Relaxed point defects in Ba5BiI5 (C2/m)

Each is one defect in a periodic cell, named by the atoms that it adds and removes. Nearby atoms may have rearranged, and its site needn't be the most stable one. Unless it was free, the lattice is the bulk crystal's, which may come from another functional.

One I vacancy (Ba25Bi5I24), relaxed in r2SCAN+rVV10:
54
Lattice="3.1517 0 -9.3901 -15.4376 0 0.0337 23.1565 17.4284 -0.0505" pbc="T T T"
Ba 3.155 6.962 -9.375
Bi 10.881 6.985 -9.401
Bi 3.163 10.444 -9.384
Ba 10.874 10.466 -9.392
Ba -12.23 0 -9.258
Ba 0.06 3.487 -7.899
Ba 7.827 6.984 -7.902
Ba 15.546 10.444 -7.919
Ba 7.778 13.941 -7.916
Ba -7.696 0 -7.839
I 0.097 0 -7.667
I -7.629 3.514 -7.672
I 0.095 6.965 -7.658
I 7.813 10.463 -7.675
I 15.528 13.914 -7.723
Ba -3.119 0 -6.368
Ba 12.304 14.187 -6.358
Ba 4.586 3.241 -6.341
Ba -3.112 7.022 -6.32
Ba 4.607 10.406 -6.337
I -3.111 3.509 -6.168
I 4.665 6.86 -6.189
I 12.384 10.569 -6.206
I 20.046 13.92 -6.218
I -6.092 0 -4.672
I 1.558 3.538 -4.701
I 9.306 7.004 -4.701
I 1.587 10.424 -4.684
I 9.277 13.891 -4.718
Ba -9.195 0 -3.155
I -1.478 0 -3.186
I -9.217 3.501 -3.175
I -1.468 6.969 -3.195
I 6.251 10.46 -3.212
I 13.94 13.928 -3.226
Ba -1.463 3.48 -3.052
Ba 6.279 6.979 -3.055
Ba 13.998 10.449 -3.072
Ba 6.256 13.948 -3.069
I 18.49 13.939 -1.762
I -12.374 0 -1.74
I -4.666 3.49 -1.712
I 3.069 6.963 -1.702
I 10.788 10.465 -1.719
Ba -4.67 0 -1.471
Ba 3.034 3.476 -1.498
Ba -4.647 6.975 -1.469
Ba 3.071 10.453 -1.486
Ba 10.752 13.953 -1.515
Bi -7.784 0 -0.038
Ba -7.711 3.491 0.017
Bi -0.023 3.483 0
Bi 7.696 13.945 -0.017
Ba 15.445 13.937 -0.033
